Relaxed surfaces of MnLiO2 (I-42d)

Miller indices refer to the conventional cell with roughly a = 4.8 Å, c = 7.6 Å. A slab's termination, or an adsorbate's site, needn't be the most stable one. Unless it was free, the lattice is the bulk crystal's, which may come from another functional.

A (114) slab (16 Li, 16 Mn and 32 O atoms), relaxed in r2SCAN with the first 24 atoms held:
64
Lattice="7.0794 0 0 3.5397 7.7622 0 0 0 25.2199" pbc="T T F"
O 3.476 1.265 10.822
O 7.143 1.382 10.769
Li 3.54 7.145 10.795
Mn 7.079 7.145 10.795
Mn 1.77 1.65 11.521
Li 5.31 1.65 11.521
O 1.834 3.532 11.547
O 5.246 3.648 11.495
Mn 3.54 3.917 12.247
Li 7.079 3.917 12.247
O 7.143 5.915 12.221
O 3.476 5.799 12.273
O 1.706 0.42 12.947
O 5.374 0.303 12.999
Li 5.31 6.183 12.973
Mn 8.849 6.183 12.973
Li 3.54 0.688 13.699
Mn 7.079 0.688 13.699
O 7.015 2.57 13.725
O 3.604 2.687 13.672
Li 1.77 2.955 14.425
Mn 5.31 2.955 14.425
O 8.785 4.954 14.398
O 5.374 4.837 14.451
O 5.164 5.249 7.039
Li 6.859 5.894 7.064
Li 5.26 3.424 7.522
O 8.752 5.622 7.584
Mn 3.61 5.705 7.698
O 7.06 7.592 7.756
O 3.508 7.603 7.995
Mn 8.704 3.86 8.338
Mn 8.671 7.497 8.299
Li 1.855 0.01 8.469
O 5.227 1.583 8.458
O 1.75 2.047 8.518
O 6.864 3.707 8.663
Mn 7.021 1.756 8.849
O 3.468 4.168 8.852
Li 3.549 2.063 9.133
Mn 5.433 4.706 9.872
O 8.83 6.878 10.015
O 5.423 6.66 10.128
Li 9.272 5.099 10.505
Li 3.626 5.375 14.942
Mn 6.99 5.358 15.093
O 3.889 7.237 15.08
O 6.787 7.182 15.145
O 5.211 1.873 15.957
O 1.791 2.487 16.286
Mn 5.336 7.711 16.329
Li 8.446 7.726 16.309
O 6.986 4.107 16.511
Li 7 2.018 16.699
Mn 3.563 2.279 16.747
Mn 8.772 4.3 16.82
O 3.58 4.283 16.953
Li 5.412 4.407 17.289
O 3.281 0.647 17.404
O 0.294 0.32 17.498
O 8.775 6.069 17.478
Mn 3.593 6.294 17.621
O 5.38 6.123 17.769
Li 7.087 6.724 18.176
